Relaxed surfaces of AgTa16Zn7O48 (Cm)

Miller indices refer to the conventional cell with roughly a = 13.4 Å, b = 13.4 Å, c = 9.2 Å, beta = 89.8°. A slab's termination, or an adsorbate's site, needn't be the most stable one. Unless it was free, the lattice is the bulk crystal's, which may come from another functional.

A (110) slab (2 Ag, 96 O, 32 Ta and 14 Zn atoms, net moment 2 μB), relaxed in r2SCAN with the first 84 atoms held:
144
Lattice="9.2587 0 0 0.0466 9.4963 0 0 0 33.5993" pbc="T T F"
O 4.692 0.9 11.706
O 4.722 5.646 11.729
O 7.704 0.95 11.813
O 1.712 0.975 11.783
O 1.706 5.683 11.766
O 7.682 5.711 11.794
O 6.343 3.331 12.225
O 3.069 3.363 12.208
O 0.077 7.954 12.232
O 0.077 3.248 12.319
O 3.065 8.098 12.258
O 6.402 8.104 12.255
Ta 7.785 2.4 13.149
Ta 1.729 2.377 13.209
Ta 1.652 7.068 13.15
Zn 4.735 7.15 13.232
Ta 7.826 7.116 13.198
Zn 4.761 2.295 13.277
O 0.077 6.149 14.036
O 0.104 1.444 14.142
O 3.107 1.482 14.094
O 6.428 1.399 14.178
O 3.065 6.176 14.18
O 6.402 6.172 14.187
O 1.358 8.445 14.527
O 1.737 3.803 14.599
O 7.706 3.773 14.592
O 4.919 8.549 14.632
O 7.888 8.562 14.645
O 4.747 3.868 14.672
Ag 3.193 0.017 15.597
Ta 6.143 0.035 15.614
Zn 0.106 4.738 15.571
Ta 3.176 4.746 15.583
Ta 6.301 4.751 15.563
Ta 0.174 9.484 15.567
O 7.886 0.94 16.519
O 4.739 5.623 16.479
O 7.751 5.73 16.529
O 1.463 0.973 16.552
O 1.759 5.7 16.554
O 5.081 1.074 16.653
O 3.075 3.301 16.946
O 6.462 3.391 16.998
O 0.151 8.059 17.023
O 6.475 8.096 16.978
O 0.116 3.306 17.087
O 3.153 8.012 17.061
Zn 4.807 7.194 17.874
Ta 1.66 2.407 17.986
Zn 4.747 2.417 17.996
Ta 7.822 2.394 17.973
Ta 1.776 7.126 17.956
Ta 7.831 7.066 17.979
O 0.124 6.236 18.827
O 3.075 1.367 18.88
O 0.116 1.508 18.885
O 3.116 6.126 18.942
O 6.39 6.142 18.909
O 6.462 1.419 18.97
O 1.776 3.779 19.358
O 4.765 3.845 19.424
O 7.758 3.794 19.374
O 1.783 8.516 19.382
O 7.753 8.509 19.352
O 4.794 8.589 19.447
Ta 3.176 0.004 20.325
Zn 0.14 4.739 20.319
Ta 3.236 4.748 20.327
Ta 6.326 4.756 20.335
Zn 0.153 9.488 20.317
Ta 6.347 9.48 20.33
O 4.739 0.9 21.202
O 4.769 5.646 21.225
O 7.751 0.949 21.309
O 1.759 0.974 21.279
O 1.753 5.683 21.262
O 7.729 5.711 21.29
O 6.39 3.33 21.721
O 3.116 3.362 21.705
O 0.124 7.954 21.728
O 0.124 3.248 21.815
O 3.112 8.097 21.755
O 6.448 8.104 21.751
O 2.969 2.995 7.424
O 6.463 2.997 7.428
O 2.979 7.764 7.434
O 6.465 7.754 7.422
O 0.08 2.99 7.549
O 0.094 7.752 7.545
Zn 4.716 3.166 7.946
Zn 4.724 7.926 7.978
Ta 1.627 2.415 8.557
Ta 7.796 2.421 8.575
Ta 1.638 7.178 8.564
Ta 7.807 7.173 8.556
O 0.075 1.212 9.249
O 0.087 5.968 9.245
O 2.867 1.077 9.299
O 6.543 1.111 9.336
O 2.877 5.841 9.296
O 6.552 5.843 9.301
O 4.717 3.847 9.902
O 4.746 8.577 9.933
O 1.706 3.614 9.96
O 7.735 3.625 9.981
O 1.727 8.364 9.98
O 7.734 8.367 9.961
Ta 3.146 0.021 10.836
Ta 6.234 0.009 10.841
Zn 0.086 4.779 10.845
Ta 3.194 4.755 10.808
Ta 6.26 4.78 10.826
Zn 0.066 0.043 10.856
Ta 7.856 2.457 22.598
Ta 1.666 7.099 22.626
Ta 7.88 7.109 22.695
Zn 4.789 7.223 22.665
Ta 1.877 2.336 22.778
Zn 4.772 2.279 22.826
O 3.144 1.296 23.544
O 0.138 6.103 23.517
O 6.392 1.267 23.594
O 6.433 6.073 23.607
O 3.153 6.19 23.635
O 0.168 1.446 23.678
O 7.566 3.491 24.173
O 1.939 3.641 24.195
O 4.765 3.679 24.232
O 1.452 8.291 24.186
O 7.939 8.344 24.174
O 5.058 8.259 24.351
Ta 0.179 0.102 25.039
Ta 6.229 0.083 25.02
Ta 6.343 4.801 24.97
Ta 3.236 4.871 24.975
Ag 3.311 9.137 25.328
Zn 0.198 5.363 25.458
O 4.807 5.376 26.002
O 7.862 0.407 26.064
O 7.718 5.327 26.085
O 1.921 5.439 26.139
O 1.473 0.479 26.22
O 4.974 0.732 26.154

A (110) slab (2 Ag, 96 O, 32 Ta and 14 Zn atoms, net moment 2 μB), relaxed in r2SCAN with the first 84 atoms held:
144
Lattice="9.2587 0 0 0.0466 9.4963 0 0 0 33.5521" pbc="T T F"
O 0.077 6.236 11.75
O 3.028 1.367 11.803
O 0.069 1.509 11.808
O 6.343 6.142 11.832
O 6.415 1.42 11.893
O 3.069 6.126 11.864
O 1.73 3.779 12.281
O 4.718 3.845 12.347
O 7.712 3.795 12.296
O 1.737 8.516 12.305
O 7.706 8.509 12.275
O 4.747 8.59 12.37
Ta 3.13 0.004 13.248
Zn 0.093 4.74 13.241
Ta 3.19 4.748 13.25
Zn 0.106 9.488 13.24
Ta 6.279 4.756 13.258
Ta 6.301 9.481 13.253
O 4.692 0.9 14.125
O 4.722 5.646 14.148
O 7.704 0.95 14.231
O 1.712 0.975 14.202
O 1.706 5.683 14.184
O 7.682 5.711 14.213
O 6.343 3.331 14.643
O 3.069 3.363 14.627
O 0.077 3.248 14.737
O 0.077 7.954 14.651
O 3.065 8.098 14.677
O 6.402 8.104 14.674
Ta 1.729 2.377 15.628
Ta 7.785 2.4 15.567
Ta 1.652 7.068 15.569
Ta 7.826 7.116 15.617
Zn 4.761 2.295 15.696
Zn 4.735 7.15 15.651
O 3.107 1.482 16.513
O 0.077 6.149 16.455
O 0.104 1.444 16.561
O 6.428 1.399 16.597
O 3.065 6.176 16.599
O 6.402 6.172 16.606
O 1.358 8.445 16.946
O 1.737 3.803 17.018
O 7.706 3.773 17.011
O 4.747 3.868 17.091
O 4.919 8.549 17.051
O 7.888 8.562 17.064
Ag 3.193 0.017 18.015
Ta 6.143 0.035 18.033
Zn 0.106 4.738 17.99
Ta 3.176 4.746 18.002
Ta 6.301 4.751 17.982
Ta 0.174 9.484 17.986
O 7.886 0.94 18.938
O 4.739 5.623 18.898
O 7.751 5.73 18.947
O 1.463 0.973 18.971
O 1.759 5.7 18.973
O 5.081 1.074 19.072
O 3.075 3.301 19.365
O 6.462 3.391 19.417
O 0.151 8.059 19.442
O 6.475 8.096 19.397
O 0.116 3.306 19.506
O 3.153 8.012 19.48
Zn 4.807 7.194 20.293
Ta 1.66 2.407 20.405
Zn 4.747 2.417 20.415
Ta 7.822 2.394 20.392
Ta 1.776 7.126 20.375
Ta 7.831 7.066 20.398
O 0.124 6.236 21.246
O 3.075 1.367 21.299
O 0.116 1.508 21.304
O 6.39 6.142 21.328
O 6.462 1.419 21.389
O 3.116 6.126 21.361
O 1.776 3.779 21.777
O 4.765 3.845 21.843
O 7.758 3.794 21.792
O 1.783 8.516 21.801
O 7.753 8.509 21.771
O 4.794 8.589 21.866
O 1.859 4.075 7.424
O 4.976 8.82 7.408
O 1.473 8.96 7.366
O 7.655 4.14 7.477
O 7.862 9.111 7.504
O 4.752 4.098 7.569
Zn 0.135 4.123 8.109
Ag 3.219 0.355 8.256
Ta 0.18 9.385 8.529
Ta 3.179 4.624 8.588
Ta 6.286 4.675 8.596
Ta 6.232 9.434 8.563
O 1.374 1.208 9.338
O 4.975 1.236 9.273
O 4.721 5.817 9.318
O 7.844 1.149 9.418
O 1.899 5.858 9.382
O 7.533 5.982 9.381
O 3.093 3.294 9.916
O 0.132 8.052 9.904
O 6.373 3.425 9.978
O 3.116 8.196 10.036
O 6.374 8.218 9.965
O 0.076 3.389 10.051
Zn 4.741 7.211 10.733
Ta 1.84 7.164 10.799
Zn 4.729 2.291 10.942
Ta 1.602 2.392 10.917
Ta 7.815 2.388 10.897
Ta 7.814 7.012 10.952
Zn 0.141 4.711 22.721
Zn 0.153 9.441 22.705
Ta 3.244 9.468 22.733
Ta 6.338 9.472 22.744
Ta 3.234 4.735 22.761
Ta 6.312 4.724 22.752
O 4.736 0.91 23.643
O 1.743 1.124 23.6
O 7.774 1.102 23.628
O 1.743 5.865 23.602
O 7.773 5.877 23.594
O 4.764 5.64 23.666
O 0.125 3.52 24.321
O 2.915 3.645 24.266
O 6.596 3.643 24.263
O 0.147 8.269 24.314
O 2.946 8.387 24.258
O 6.618 8.409 24.285
Ta 1.67 2.315 25.01
Ta 7.843 2.31 25.019
Ta 1.688 7.073 25.003
Ta 7.855 7.072 25.009
Zn 4.752 1.561 25.589
Zn 4.77 6.318 25.634
O 0.128 1.749 26.038
O 0.142 6.51 26.03
O 3.01 1.733 26.144
O 6.492 1.742 26.147
O 3.021 6.48 26.144
O 6.52 6.476 26.143

A (010) slab (2 Ag, 96 O, 32 Ta and 14 Zn atoms, net moment 2 μB), relaxed in r2SCAN with the first 60 atoms held:
144
Lattice="9.2587 0 0 0.0933 13.4295 0 0 0 27.7705" pbc="T T F"
Ag 3.1 0.026 12.211
Ta 6.05 0.05 12.211
O 7.792 1.33 12.211
O 1.369 1.378 12.211
O 4.988 1.52 12.211
Ta 1.567 3.405 12.211
Zn 4.654 3.419 12.211
Ta 7.729 3.386 12.211
O 1.683 5.345 12.211
O 4.672 5.438 12.211
O 7.665 5.367 12.211
Zn 0.047 6.703 12.211
Ta 3.143 6.716 12.211
Ta 6.233 6.727 12.211
O 1.659 8.038 12.211
O 4.675 7.986 12.211
O 7.635 8.078 12.211
Ta 1.605 9.996 12.211
Zn 4.688 10.112 12.211
Ta 7.779 10.064 12.211
O 1.312 11.943 12.211
O 4.873 12.091 12.211
O 7.842 12.11 12.211
Ta 0.127 13.413 12.211
O 9.281 3.405 13.483
O 9.289 9.973 13.487
O 2.982 3.302 13.579
O 6.369 3.403 13.605
O 3.018 10.093 13.57
O 6.355 10.096 13.577
O 0.011 0.006 14.249
O 6.335 0 14.19
O 3.023 6.71 14.165
O 6.297 6.699 14.199
O 3.013 -0.001 14.309
O 9.289 6.707 14.324
Ta 7.738 6.694 15.51
O 1.69 8.712 15.544
O 4.7 8.81 15.55
O 7.704 11.439 15.546
Zn 4.761 13.425 15.462
Ta 1.636 0.006 15.568
O 1.644 1.997 15.593
O 7.613 1.971 15.577
O 4.654 2.095 15.587
Ta 6.207 3.349 15.582
Zn 9.271 3.346 15.568
Ta 3.083 3.36 15.564
O 4.645 4.614 15.551
O 1.666 4.721 15.552
O 7.658 4.724 15.591
Ta 1.683 6.721 15.569
O 7.659 8.686 15.56
Ta 3.13 10.074 15.573
Ta 6.254 10.064 15.555
Zn 9.318 10.06 15.57
O 4.692 11.328 15.586
O 1.712 11.435 15.585
Ta 7.785 13.409 15.627
Zn 4.714 6.711 15.676
O 2.922 0.009 7.351
O 2.894 6.733 7.433
O 6.414 6.702 7.449
O 6.298 13.416 7.539
O 9.298 6.726 7.632
O 9.208 -0.001 7.691
Zn 4.653 6.707 7.849
Zn 4.531 0.002 8.53
O 4.63 4.553 8.548
O 1.645 2.102 8.595
O 7.652 4.638 8.641
O 4.67 8.878 8.561
O 1.727 11.343 8.605
Ta 1.755 13.427 8.628
Ta 7.58 0.005 8.697
O 4.653 2.124 8.709
O 7.569 2.073 8.652
O 1.714 4.655 8.709
Ta 7.728 6.723 8.743
O 1.707 8.788 8.714
O 7.631 8.778 8.674
O 4.683 11.31 8.709
O 7.653 11.343 8.659
Ta 1.609 6.705 8.754
Zn 9.274 3.357 8.937
Zn 9.309 10.077 8.938
Ta 3.085 3.32 8.978
Ta 6.21 3.401 8.96
Ta 3.119 10.068 8.98
Ta 6.236 10.076 8.979
O 2.974 0.015 10.049
O 9.287 6.705 10.145
O 6.412 -0.001 10.287
O 9.255 0.003 10.268
O 2.888 6.72 10.297
O 6.442 6.695 10.295
O 3.041 3.304 10.832
O 6.292 3.438 10.803
O 3.078 10.093 10.839
O 6.285 10.065 10.827
O 9.277 3.404 10.931
O 9.285 9.979 10.925
O 3.007 6.713 16.847
O 9.337 13.421 16.824
O 9.286 6.721 16.91
O 6.269 13.417 16.948
O 6.298 6.713 16.978
O 3.153 13.423 16.998
O 2.854 3.343 17.498
O 6.459 3.397 17.505
O 2.9 10.056 17.495
O 6.514 10.072 17.487
O 9.28 3.345 17.64
O 0.069 10.062 17.635
Zn 0.015 0.001 18.812
Ta 6.158 0.006 18.803
Ta 0.117 6.718 18.782
Ta 6.208 6.71 18.843
Ta 3.192 13.418 18.834
Ta 1.608 3.309 19.025
Ta 7.739 3.298 19.046
Ta 1.645 10.109 19.027
Ta 7.774 10.137 19.034
O 1.686 1.267 19.146
O 7.606 1.263 19.069
O 1.761 12.151 19.129
O 7.685 12.166 19.084
O 4.643 1.225 19.191
O 1.364 5.373 19.159
O 7.822 5.474 19.17
Ag 3.217 6.714 19.24
O 1.386 8.042 19.169
O 7.828 7.955 19.162
O 4.734 12.2 19.203
O 4.965 5.411 19.335
O 4.984 8.023 19.336
Zn 4.698 3.465 19.944
Zn 4.739 9.964 19.95
O 0.029 3.223 20.161
O 0.072 10.203 20.153
O 2.919 3.458 20.31
O 2.958 9.961 20.31
O 6.463 3.339 20.374
O 6.507 10.087 20.368

A (100) slab (2 Ag, 96 O, 32 Ta and 14 Zn atoms, net moment 2 μB), relaxed in r2SCAN with the first 60 atoms held:
144
Lattice="9.2587 0 0 0 13.43 0 0 0 28.5265" pbc="T T F"
Ta 0.127 0 12.826
O 0.104 2.038 12.848
O 6.428 1.979 12.842
O 3.107 2.097 12.841
Zn 4.761 3.251 12.838
Ta 1.729 3.357 12.848
Ta 7.785 3.416 12.822
O 0.077 4.602 12.834
O 6.343 4.727 12.826
O 3.069 4.761 12.837
Zn 0.093 6.715 12.831
Ta 3.19 6.715 12.843
O 3.069 8.669 12.837
O 6.343 8.703 12.826
O 0.077 8.828 12.834
Ta 7.785 10.014 12.822
Ta 1.729 10.073 12.848
Zn 4.761 10.179 12.838
O 3.107 11.333 12.841
O 0.104 11.392 12.848
O 6.428 11.451 12.842
Ag 3.193 0 12.868
Ta 6.143 0 12.892
Ta 6.279 6.715 12.854
O 4.722 6.715 14.113
O 1.463 0 14.22
O 7.886 0 14.172
O 1.706 6.715 14.165
O 7.682 6.715 14.205
O 5.081 0 14.362
O 1.737 3.382 14.839
O 7.706 3.366 14.813
O 1.737 10.048 14.839
O 7.706 10.064 14.813
O 4.747 3.376 14.937
O 4.747 10.054 14.937
O 3.075 1.368 16.144
O 0.077 5.439 16.1
Ta 1.652 6.715 16.123
O 0.077 7.991 16.1
O 3.075 12.062 16.144
Ta 1.66 0 16.247
Ta 7.822 0 16.228
O 0.116 1.271 16.247
O 6.462 1.394 16.245
Zn 0.106 3.356 16.188
Ta 3.176 3.353 16.202
Ta 6.301 3.371 16.191
O 6.402 5.349 16.223
O 3.065 5.356 16.221
Zn 4.735 6.715 16.239
Ta 7.826 6.715 16.191
O 3.065 8.074 16.221
O 6.402 8.081 16.223
Zn 0.106 10.074 16.188
Ta 3.176 10.077 16.202
Ta 6.301 10.059 16.191
O 6.462 12.036 16.245
O 0.116 12.159 16.247
Zn 4.747 0 16.261
O 1.712 0 7.279
O 1.788 3.342 8.124
O 7.532 3.397 8.07
O 7.532 10.033 8.07
O 1.788 10.088 8.124
O 4.672 3.377 8.293
O 4.672 10.053 8.293
Zn 0.02 3.241 8.517
Zn 0.02 10.189 8.517
Ta 1.605 0 8.99
O 9.188 1.252 9.179
O 9.188 12.178 9.179
O 6.349 1.298 9.332
O 3.038 5.432 9.326
O 6.366 5.434 9.319
O 0.063 5.494 9.256
O 0.063 7.936 9.256
O 3.038 7.998 9.326
O 6.366 7.996 9.319
O 6.349 12.132 9.332
Ta 3.091 3.287 9.411
Ta 6.213 3.345 9.406
Ta 3.091 10.143 9.411
Ta 6.213 10.085 9.406
O 3.068 1.314 9.459
O 3.068 12.116 9.459
Zn 4.641 0 9.609
Ta 7.786 0 9.647
Ta 1.644 6.715 9.616
Zn 4.698 6.715 9.552
Ta 7.804 6.715 9.612
O 4.729 3.393 10.809
O 4.729 10.037 10.809
O 1.817 3.442 10.945
O 7.575 3.382 10.935
O 1.817 9.988 10.945
O 7.575 10.048 10.935
O 1.225 0 11.366
O 4.873 0 11.536
O 7.789 0 11.543
O 1.674 6.715 11.48
O 7.762 6.715 11.485
O 4.725 6.715 11.593
O 4.721 3.488 17.492
O 4.721 9.942 17.492
O 7.811 3.363 17.566
O 7.811 10.067 17.566
O 1.803 3.269 17.668
O 1.803 10.161 17.668
O 1.538 6.715 18.09
O 1.697 0 18.237
O 4.645 0 18.243
O 7.718 0 18.203
O 7.937 6.715 18.194
O 4.994 6.715 18.436
Zn 4.541 4.87 18.924
Zn 4.541 8.56 18.924
Ta 7.757 3.309 19.408
Ta 7.757 10.121 19.408
Zn 0.074 0 19.458
Ta 1.697 3.274 19.524
Ta 1.697 10.156 19.524
Ta 3.356 0 19.58
O 6.498 1.994 19.678
O 0.185 4.601 19.692
O 6.487 4.71 19.732
Ta 0.428 6.715 19.661
O 6.487 8.72 19.732
O 0.185 8.829 19.692
O 6.498 11.436 19.678
Ta 6.49 0 19.836
O 0.015 2.141 19.841
O 0.015 11.289 19.841
O 3.059 4.383 19.994
Ta 6.533 6.715 19.967
O 3.059 9.047 19.994
O 2.616 1.666 20.108
O 2.616 11.763 20.108
O 4.812 0 20.813
O 7.893 0 20.932
O 8.146 6.715 20.863
O 1.54 6.715 21.033
O 5.495 6.715 21.423
Ag 3.482 6.715 21.566
